Relaxed surfaces of CuInTeS (Cc)

Miller indices refer to the conventional cell with roughly a = 8.2 Å, b = 8.2 Å, c = 7.1 Å, beta = 125.0°. A slab's termination, or an adsorbate's site, needn't be the most stable one. Unless it was free, the lattice is the bulk crystal's, which may come from another functional.

A (11-1) slab (6 Cu, 6 In, 6 S and 6 Te atoms), relaxed in r2SCAN+rVV10 with the first 10 atoms held:
24
Lattice="5.7974 0 0 2.9127 6.5072 0 0 0 29.1573" pbc="T T F"
Te 3.789 3.564 11.619
Cu 5.261 1.562 12.354
S 6.815 6.253 12.72
Cu 2.042 4.313 13.358
S 6.7 2.4 13.919
In 2.36 0.477 14.514
Te 3.595 4.961 15.328
In 5.422 3.012 15.95
Te 3.789 0.969 16.803
Cu 8.174 5.474 17.538
S 3.759 2.392 7.223
Cu 5.234 3.798 7.853
Cu 4.588 0.682 8.351
S 6.768 5.074 8.656
In 2.48 3.067 9.202
Te 0.665 1.091 10.062
In 5.411 5.627 10.724
S 6.817 3.658 17.95
Cu 2.136 1.792 18.625
S 3.941 6.288 18.989
In 5.245 4.264 19.838
In 5.001 0.178 20.56
Te 3.435 2.391 20.78
Te 6.756 4.784 22.091

A (010) slab (6 Cu, 6 In, 6 S and 6 Te atoms), relaxed in r2SCAN+rVV10:
24
Lattice="7.1294 0 0 2.3924 6.6917 0 0 0 24.8724" pbc="T T F"
Te 1.209 0.764 6.942
S 6.23 3.772 7.122
In 5.841 6.044 7.704
Cu 8.198 3.165 7.916
Cu 4.915 3.455 8.928
S 2.676 3.983 9.205
In 2.581 6.503 9.353
Te 4.784 0.914 9.541
Te 6.035 4.178 11.238
In 1.484 3.103 11.263
S 1.375 0.602 11.449
Cu 3.591 0.043 11.681
Cu 0.027 0.043 13.191
S 4.94 0.602 13.424
In 5.049 3.103 13.609
Te 2.47 4.178 13.634
Te 1.219 0.914 15.332
In 6.146 6.503 15.52
S 6.241 3.983 15.668
Cu 1.351 3.455 15.945
Cu 4.634 3.165 16.957
In 2.276 6.044 17.169
S 2.665 3.772 17.751
Te 4.774 0.764 17.931

A (20-1) slab (6 Cu, 6 In, 6 S and 6 Te atoms), relaxed in r2SCAN+rVV10 with the first 8 atoms held:
24
Lattice="7.118 0 0 -2.3961 6.7026 0 0 0 24.9271" pbc="T T F"
S 2.885 1.634 11.32
In 2.859 4.119 11.269
Cu 0.697 1.046 11.608
Te -1.737 5.158 11.555
In 4.178 0.952 13.319
S -0.591 1.764 13.37
Te 1.653 4.93 13.605
Cu -0.773 4.023 13.658
Te 3.299 1.862 7.002
S 5.27 5.001 7.225
In 1.046 0.654 7.715
Cu 3.28 4.213 7.937
In -0.55 4.235 9.189
S 1.765 5.189 9.245
Cu 3.803 0.805 9.323
Te 6.341 1.528 9.563
In 0.446 0.726 15.43
S 5.14 4.916 15.425
Te 2.984 1.856 15.648
Cu 2.91 4.471 15.869
Cu 4.423 0.375 17.041
In -0.21 4.094 16.959
S 1.834 5.047 17.765
Te 6.498 1.52 17.896

A (110) slab (6 Cu, 6 In, 6 S and 6 Te atoms), relaxed in r2SCAN+rVV10 with the first 10 atoms held:
24
Lattice="5.7974 0 0 2.9128 6.4947 0 0 0 29.4737" pbc="T T F"
Te 0.876 0.329 11.915
Cu 4.927 2.168 12.364
Te 6.48 4.131 13.034
Cu 5.261 6.205 13.956
S 3.787 1.464 14.23
In 2.509 3.453 14.964
S 3.903 5.403 15.626
In 5.245 0.781 16.123
Te 6.674 2.904 17.109
Cu 4.927 4.743 17.558
Te 0.963 1.625 7.353
Cu 8.077 6.469 8.122
Cu 5.559 3.17 8.948
S 6.573 5.241 9.028
In 2.367 0.893 9.609
S 3.917 2.758 10.396
In 2.381 4.675 10.899
Te 3.571 0.21 18.28
Cu 2.264 2.261 19.217
S 3.721 4.029 19.393
In 8.306 6.086 20.32
In 5.664 3.56 20.845
S 1.087 1.461 20.983
Te 6.751 5.398 22.492

A (221) slab (10 Cu, 10 In, 10 S and 10 Te atoms), relaxed in r2SCAN+rVV10 with the first 8 atoms held:
40
Lattice="5.7974 0 0 0.0284 16.4081 0 0 0 22.9024" pbc="T T F"
In 2.36 5.392 11.282
S 3.815 15.688 11.326
In 2.509 1.4 11.392
S 3.902 3.459 11.402
Cu 2.042 9.606 11.389
Te 3.596 11.679 11.403
Te 3.789 7.719 11.545
Cu 2.376 13.938 11.621
Te 3.723 7.668 6.943
Te 4.044 3.783 6.967
S 4.051 15.801 7.107
S 3.835 11.595 7.185
In 2.817 1.507 7.606
Cu 2.592 5.601 7.914
Cu 2.749 9.798 7.897
In 2.949 13.776 7.867
In 5.323 7.511 9.13
In 5.301 11.399 9.202
Te 0.654 1.459 9.3
S 0.857 5.383 9.286
S 1.074 9.521 9.345
Cu 4.856 15.79 9.26
Cu 5.056 3.691 9.363
Te 0.791 13.869 9.519
S 0.805 9.487 13.346
S 1.015 13.765 13.406
Cu 4.779 3.445 13.547
Te 0.658 5.532 13.516
In 5.423 11.727 13.528
Te 0.879 1.604 13.626
In 5.16 15.696 13.566
Cu 5.127 7.778 13.778
In 2.855 9.373 14.718
Cu 2.616 13.75 14.91
In 2.939 5.277 15.023
Cu 2.922 1.52 15.117
S 4.052 3.298 15.703
S 3.95 7.434 15.729
Te 3.814 11.705 15.817
Te 3.802 15.695 15.927

A (010) slab (6 Cu, 6 In, 6 S and 6 Te atoms), relaxed in r2SCAN+rVV10:
24
Lattice="7.1294 0 0 2.3924 6.6917 0 0 0 25.051" pbc="T T F"
Te 2.311 4.078 6.943
S 4.91 0.631 7.341
Cu 9.194 6.338 7.915
In 4.519 2.978 8.003
Cu 1.503 3.482 9.329
Te 1.313 0.859 9.361
In 6.219 6.367 9.358
S 6.291 3.889 9.472
Cu 4.849 3.329 11.16
S 2.649 3.987 11.266
Te 4.839 0.796 11.704
In 2.698 6.467 11.707
In 1.502 3.121 13.344
Te 6.035 4.142 13.346
S 1.452 0.642 13.785
Cu 6.045 6.675 13.891
S 5.094 0.543 15.579
Cu 0.306 0.136 15.722
In 5.022 3.021 15.692
Te 2.51 4.205 15.689
In 5.715 6.323 17.048
Cu 7.998 2.992 17.136
S 6.106 3.977 17.709
Te 1.115 0.732 18.107

A (001) slab (12 Cu, 12 In, 12 S and 12 Te atoms), relaxed in r2SCAN+rVV10 with the first 28 atoms held:
48
Lattice="8.1986 0 0 0 8.1988 0 0 0 31.8005" pbc="T T F"
S 4.437 2.998 11.532
Te 0.102 3.216 11.544
S 0.338 7.097 11.532
Te 4.202 7.316 11.544
Cu 6.204 2.843 12.993
In 2.443 3.185 12.989
Cu 2.104 6.943 12.993
In 6.542 7.284 12.989
S 6.497 1.102 14.442
S 2.397 5.201 14.442
Te 2.162 0.883 14.453
Te 6.261 4.982 14.453
In 4.503 0.915 15.898
Cu 0.065 1.256 15.902
In 0.403 5.014 15.898
Cu 4.164 5.355 15.902
S 0.358 2.998 17.351
Te 4.222 3.216 17.363
S 4.457 7.097 17.351
Te 0.122 7.316 17.363
Cu 2.124 2.843 18.812
In 6.562 3.185 18.808
Cu 6.223 6.943 18.812
In 2.463 7.284 18.808
Te 6.281 0.883 20.272
S 2.417 1.102 20.261
Te 2.182 4.982 20.272
S 6.517 5.201 20.261
Cu 2.128 2.891 8.269
In 7.692 3.497 8.301
Te 2.062 5.318 8.268
Te 6.333 1.096 8.401
S 2.462 0.81 8.595
S 6.376 5.543 8.627
In 0.445 0.828 9.994
Cu 4.197 1.298 9.986
In 4.352 5 9.973
Cu 0.036 5.4 10.077
In 0.375 0.94 21.768
Cu 4.257 1.208 21.77
In 4.554 5.069 21.808
Cu 0.03 5.186 21.775
S 5.078 2.968 23.099
S 0.016 7.066 23.151
Te 7.577 3.189 23.361
Te 4.483 7.348 23.43
Cu 2.089 7.236 23.465
In 6.878 0.23 25.172

A (010) slab (10 Cu, 10 In, 10 S and 10 Te atoms), relaxed in r2SCAN+rVV10 with the first 16 atoms held:
40
Lattice="7.1294 0 0 2.3924 6.6917 0 0 0 33.0713" pbc="T T F"
Cu 2.403 6.669 13.23
S 4.927 0.575 13.384
In 4.964 3.044 13.571
Te 2.432 4.12 13.603
Te 1.236 0.774 15.369
In 6.16 6.39 15.401
S 6.124 3.921 15.587
Cu 1.207 3.323 15.742
Cu 4.771 3.323 17.329
S 2.559 3.921 17.484
Te 4.801 0.774 17.702
In 2.596 6.39 17.671
In 1.399 3.044 19.5
Te 5.997 4.12 19.468
S 1.363 0.575 19.687
Cu 5.968 6.669 19.841
Te 1.164 0.708 6.951
S 6.194 3.721 7.094
In 5.799 5.987 7.692
Cu 8.156 3.119 7.906
Cu 4.886 3.406 8.907
S 2.639 3.924 9.194
In 2.546 6.442 9.367
Te 4.75 0.864 9.513
In 1.433 3.043 11.243
Te 5.992 4.129 11.218
S 1.34 0.547 11.468
Cu 5.954 6.688 11.652
Cu 9.519 6.688 21.42
S 4.904 0.547 21.604
In 4.998 3.043 21.829
Te 2.428 4.129 21.854
Te 1.186 0.864 23.558
In 6.111 6.442 23.704
S 6.204 3.924 23.877
Cu 1.321 3.406 24.164
Cu 4.592 3.119 25.165
In 2.235 5.987 25.379
S 2.629 3.721 25.977
Te 4.729 0.708 26.12

A (010) slab (10 Cu, 10 In, 10 S and 10 Te atoms), relaxed in r2SCAN+rVV10 with the first 16 atoms held:
40
Lattice="7.1294 0 0 2.3924 6.6917 0 0 0 33.2498" pbc="T T F"
In 1.399 3.044 13.44
Te 5.997 4.12 13.408
S 1.363 0.575 13.627
Cu 5.968 6.669 13.782
Cu 2.403 6.669 15.369
S 4.927 0.575 15.523
In 4.964 3.044 15.71
Te 2.432 4.12 15.742
Te 1.236 0.774 17.508
In 6.16 6.39 17.54
S 6.124 3.921 17.726
Cu 1.207 3.323 17.881
Cu 4.771 3.323 19.468
S 2.559 3.921 19.623
Te 4.801 0.774 19.841
In 2.596 6.39 19.81
Te 2.218 4.02 6.972
S 4.828 0.623 7.29
Cu 9.099 6.313 7.849
In 4.459 2.959 8.011
Te 1.238 0.82 9.274
In 6.145 6.339 9.303
Cu 1.438 3.439 9.373
S 6.217 3.867 9.504
Cu 4.782 3.328 11.204
S 2.559 3.916 11.333
Te 4.762 0.78 11.643
In 2.588 6.407 11.578
Te 5.958 4.126 21.607
In 1.392 3.061 21.672
S 1.363 0.57 21.917
Cu 5.978 6.674 22.046
S 5.021 0.521 23.745
Cu 0.241 0.093 23.877
In 4.948 2.993 23.946
Te 2.434 4.165 23.976
In 5.655 6.305 25.239
Cu 7.903 2.967 25.401
S 6.024 3.969 25.959
Te 1.022 0.674 26.278
